Relaxed structures: P21/m ZrTe3(001) on Fm-3m Co2MnAl(110)

1 cell of ZrTe3(001) on 1 of Co2MnAl(110), with [010] along [1-10]; the film is strained by +0.5% and −4.6% in the plane and +1.0% along its normal. The learned potential PET-MAD placed the film on the substrate, for up to three pairs of terminations. DFT then relaxed up to 6 Å on each side of the interface, with the rest of the substrate held and the rest of the film rigid, and the same atoms of each slab alone.

The interface (6 Al, 12 Co, 6 Mn, 12 Te and 4 Zr atoms), relaxed in r2SCAN+rVV10:
40
Lattice="3.992 0 0 0 5.6456 0 0 0 43.2" pbc="T T F"
Al 1.996 0 6.643
Co 0 1.411 6.643
Mn 1.996 2.823 6.643
Co 0 4.234 6.643
Mn 0 0 8.639
Co 1.996 1.411 8.639
Al 0 2.823 8.639
Co 1.996 4.234 8.639
Al 1.996 0 10.634
Co 0 1.411 10.634
Mn 1.996 2.823 10.634
Co 0 4.234 10.634
Mn 0 0.004 12.637
Co 1.996 1.406 12.632
Al 0 2.825 12.634
Co 1.996 4.241 12.634
Al 1.997 0.008 14.638
Mn 1.996 2.825 14.608
Co 0.001 4.237 14.641
Co 0.001 1.42 14.65
Co 1.996 4.152 16.596
Mn 0.001 0.017 16.67
Co 1.996 1.528 16.702
Al 0 2.849 16.651
Te 1.999 5.533 18.632
Te 0.004 2.715 19.776
Zr 2 1.474 21.349
Te 2 4.335 22.458
Te 0.004 1.527 23.534
Zr 0.004 4.365 24.705
Te 1.995 0.079 26.441
Te 2.003 2.957 26.362
Te 3.989 1.511 29.743
Te 0.007 4.266 29.846
Zr 1.999 2.854 31.492
Te 1.999 0.038 32.702
Te 0.002 2.852 33.704
Zr 0.005 0.033 34.923
Te 1.999 1.403 36.624
Te 2.004 4.263 36.568

The strained slab of P21/m ZrTe3(001) alone (12 Te and 4 Zr atoms), relaxed in r2SCAN+rVV10:
16
Lattice="3.992 0 0 0 5.6456 0 0 0 30.24" pbc="T T F"
Te 0.009 0.302 6.507
Te 0.011 3.075 6.697
Zr 2.006 1.642 8.337
Te 2.005 4.468 9.537
Te 0.01 1.635 10.534
Zr 0.009 4.462 11.74
Te 2.009 3.054 13.397
Te 2 0.176 13.476
Te 0.002 1.607 16.778
Te 0.013 4.363 16.881
Zr 2.005 2.951 18.527
Te 2.004 0.135 19.738
Te 0.007 2.948 20.739
Zr 0.011 0.129 21.959
Te 2.009 4.359 23.603
Te 2.004 1.5 23.659
